Relaxed structures: PbTiO3/KTa0.5Sb0.5O3 on Sr0.5Pb0.5Hf0.5Ti0.5O3(001)

Each layer is strained to the substrate's lattice, and an alloy is one ordered cell. In a superlattice, the layers' middles were held while the interfaces relaxed.

Bulk PbTiO3, strained in its (001) plane, started from a⁻a⁻c⁻ tilts (PbTiO3), relaxed in r2SCAN:
{"group": "Imma", "cell": {"a": 5.67, "b": 7.745, "c": 5.67}, "sites": [["O", "4e", 0, 0.25, 0.0274], ["O", "8g", 0.25, 0.0157, 0.75], ["Pb", "4e", 0, 0.25, 0.5048], ["Ti", "4a", 0, 0, 0]]}

A superlattice of the two layers (11 K, 72 O, 13 Pb, 5 Sb, 6 Ta and 13 Ti atoms), relaxed in r2SCAN:
120
Lattice="5.67 0 0 0 5.67 0 -0.0011 0 46.9514" pbc="T T T"
O 4.199 4.246 0.004
Ta 0.093 0.007 0.064
Ti 2.989 2.85 0.085
K 2.853 0.004 1.991
K 0.033 2.836 1.994
O 2.831 2.835 1.991
O 5.655 5.667 2.011
Sb 0.001 0.001 3.985
O 1.419 1.416 3.965
O 4.253 1.419 3.967
Ta 2.839 2.837 3.958
O 1.419 4.253 3.966
O 4.253 4.251 3.97
K 2.834 0.001 5.948
O 5.669 0 5.948
K 0.001 2.835 5.948
O 2.834 2.834 5.95
Ta 0 0 7.92
O 1.415 1.416 7.92
O 4.254 1.416 7.921
Sb 2.835 2.835 7.92
O 1.415 4.254 7.92
O 4.254 4.254 7.921
O 0 0 9.901
K 2.834 0 9.9
K 0 2.835 9.901
O 2.834 2.835 9.9
Sb -0.001 0 11.881
O 1.419 1.419 11.881
O 4.25 1.419 11.88
Ta 2.834 2.835 11.881
O 1.418 4.251 11.881
O 4.25 4.251 11.88
K 2.834 0 13.861
O 5.668 0 13.86
K -0.001 2.835 13.861
O 2.835 2.835 13.861
Ta 0 0 15.832
O 1.413 1.415 15.832
O 4.255 1.415 15.837
Sb 2.834 2.835 15.835
O 1.413 4.255 15.832
O 4.255 4.255 15.837
O 0.007 0 17.818
K 2.836 0 17.805
O 2.825 2.835 17.803
K 5.668 2.835 17.807
Sb 0.011 0 19.787
O 1.42 1.415 19.806
O 4.24 1.411 19.782
Ta 2.834 2.834 19.795
O 1.42 4.255 19.806
O 4.239 4.26 19.783
O 5.552 0 21.747
O 2.853 2.837 21.745
K 0.032 2.834 21.813
Pb 3.022 5.661 21.945
O 1.407 1.386 23.702
Ti 2.93 2.829 23.723
O 1.407 4.286 23.702
Ti 0.171 5.668 23.723
O 4.183 1.415 23.761
O 4.18 4.259 23.76
O 0.092 0.003 25.645
Pb 5.576 2.825 25.637
O 2.799 2.84 25.659
Pb 2.801 5.654 25.653
O 4.326 1.423 27.513
O 4.328 4.246 27.513
Ti 2.696 2.832 27.592
Ti 5.523 5.668 27.581
O 1.482 1.423 27.664
O 1.485 4.249 27.664
O 5.63 0 29.526
O 3.026 2.835 29.53
Pb 5.52 2.834 29.522
Pb 2.624 5.668 29.543
O 1.416 1.418 31.34
O 1.417 4.253 31.34
Ti -0.001 0 31.462
Ti 2.834 2.835 31.462
O 4.251 1.417 31.584
O 4.252 4.252 31.584
O 0.156 -0.001 33.398
Pb 2.86 0.002 33.398
O 2.676 2.834 33.398
Pb 5.643 2.837 33.398
O 4.251 1.417 35.212
O 4.252 4.252 35.212
Ti -0.001 0 35.334
Ti 2.834 2.835 35.334
O 1.416 1.418 35.456
O 1.417 4.253 35.456
O 5.511 0.001 37.27
Pb 0.025 2.833 37.27
O 2.991 2.836 37.27
Pb 2.808 5.668 37.27
O 1.34 1.407 39.118
O 1.334 4.243 39.125
Ti 0.124 0.008 39.184
Ti 2.994 2.846 39.216
O 4.179 1.409 39.278
O 4.178 4.252 39.272
Pb 3.117 0.045 41.142
Pb 0.275 2.872 41.149
O 5.595 5.655 41.143
O 2.662 2.817 41.15
Ti 0.159 0.008 43.061
O 1.322 1.414 43.108
O 4.155 1.391 43.059
Ti 3.001 2.853 43.105
O 1.323 4.235 43.106
O 4.17 4.254 43.058
Pb 3.063 0.065 45.007
O 2.732 2.81 45.021
Pb 0.297 2.862 45.022
O 5.53 5.657 45.023
O 1.362 1.414 46.934
O 4.193 1.406 46.944
O 1.362 4.247 46.925
